Relaxed structures: P-3m1 Li2CeP2(0001) on R-3m Bi2Se3(0001)

1 cell of Li2CeP2(0001) on 1 of Bi2Se3(0001), with [1-210] along [1-210]; the film is strained by +0.2% and +0.2% in the plane and +0.0% along its normal. The learned potential PET-MAD placed the film on the substrate, for up to three pairs of terminations. DFT then relaxed up to 6 Å on each side of the interface, with the rest of the substrate held and the rest of the film rigid, and the same atoms of each slab alone.

The interface (6 Bi, 4 Ce, 8 Li, 8 P and 9 Se atoms), relaxed in r2SCAN+rVV10:
35
Lattice="4.1476 0 0 -2.0738 3.5919 0 0 0 67.2" pbc="T T F"
Se 0.008 0.007 6.807
Bi 2.08 1.204 8.346
Se 0.005 2.398 10.282
Bi 0 0 12.201
Se 2.074 1.197 13.76
Se 0 2.395 16.507
Bi 0 0 18.066
Se 2.074 1.197 20.001
Bi 0 2.395 21.936
Se 0 0 23.495
Se 2.074 1.197 26.242
Bi 0 2.395 27.801
Se -2.072 3.589 29.744
Bi 2.067 1.207 31.646
Se 0 2.398 33.19
Li 0.079 2.242 35.8
P 2.153 3.44 36.724
Ce 2.153 1.045 38.247
P 0.08 2.242 39.782
Li 2.154 3.438 40.748
Li 0.08 2.24 42.347
P 2.154 3.438 43.324
Ce 2.154 1.043 44.861
P 0.08 2.24 46.399
Li 2.154 3.438 47.376
Li 0.08 2.24 48.976
P 2.154 3.438 49.953
Ce 2.154 1.043 51.49
P 0.08 2.24 53.027
Li 2.154 3.438 54.004
Li 0.08 2.24 55.604
P 2.154 3.441 56.558
Ce 2.153 1.052 58.08
P 0.077 2.248 59.623
Li 2.15 3.446 60.473

The strained slab of P-3m1 Li2CeP2(0001) alone (4 Ce, 8 Li and 8 P atoms), relaxed in r2SCAN+rVV10:
20
Lattice="4.1476 0 0 -2.0738 3.5919 0 0 0 38.4" pbc="T T F"
Li 0.087 2.233 6.903
P 2.16 3.428 7.753
Ce 2.161 1.031 9.295
P 0.085 2.226 10.818
Li 2.157 3.423 11.771
Li 0.083 2.225 13.371
P 2.157 3.423 14.348
Ce 2.157 1.028 15.885
P 0.083 2.225 17.422
Li 2.157 3.423 18.399
Li 0.083 2.225 19.999
P 2.157 3.423 20.976
Ce 2.157 1.028 22.513
P 0.083 2.225 24.05
Li 2.157 3.423 25.027
Li 0.083 2.225 26.627
P 2.157 3.426 27.581
Ce 2.156 1.037 29.103
P 0.08 2.233 30.646
Li 2.153 3.431 31.497
